Relaxed crystal structures

CsCdAuS2 (Cmme), relaxed in PBE:
{"group": "Cmme", "cell": {"a": 6.846, "b": 14.191, "c": 6.218}, "sites": [["Cs", "4g", 0, 0.25, 0.2669], ["Cd", "4a", 0.25, 0, 0], ["Au", "4d", 0, 0, 0.5], ["S", "8m", 0, 0.1044, 0.7898]]}

CsAuBr4 (P21/c), relaxed in PBE:
{"group": "P2_1/a", "cell": {"a": 11.212, "b": 6.637, "c": 7.85, "beta": 122.6}, "sites": [["Cs", "2d", 0, 0.5, 0.5], ["Au", "2a", 0, 0, 0], ["Br", "4e", 0.1146, -0.0108, 0.3703], ["Br", "4e", 0.1676, 0.2657, 0.0391]]}

Cs2AuSb (Cmcm), relaxed in PBE:
{"group": "Cmcm", "cell": {"a": 11.808, "b": 8.035, "c": 7.444}, "sites": [["Cs", "8g", 0.1662, 0.679, 0.25], ["Au", "4a", 0, 0, 0], ["Sb", "4c", 0, 0.2409, 0.25]]}

Cs2AuP (Cmcm), relaxed in PBE:
{"group": "Cmcm", "cell": {"a": 11.026, "b": 7.662, "c": 6.938}, "sites": [["Cs", "8g", 0.1715, 0.6497, 0.25], ["Au", "4a", 0, 0, 0], ["P", "4c", 0, 0.2195, 0.25]]}

Cs3Au3As2 (R-3m), relaxed in PBE:
{"group": "R-3m", "cell": {"a": 6.83, "c": 21.08}, "sites": [["Cs", "3b", 0, 0, 0.5], ["Cs", "6c", 0, 0, 0.088], ["Au", "9e", 0.5, 0, 0], ["As", "6c", 0, 0, 0.2596]]}

Cs2Au2Si (Fd-3m), relaxed in PBE:
{"group": "Fd-3m", "origin": 2, "cell": {"a": 11.245}, "sites": [["Cs", "16d", 0.5, 0.5, 0.5], ["Au", "16c", 0, 0, 0], ["Si", "8a", 0.125, 0.125, 0.125]]}

CsAu3Se2 (P-3m1), relaxed in PBE:
{"group": "P-3m1", "cell": {"a": 6.485, "c": 5.692}, "sites": [["Cs", "1b", 0, 0, 0.5], ["Au", "3e", 0.5, 0, 0], ["Se", "2d", "1/3", "2/3", 0.2813]]}
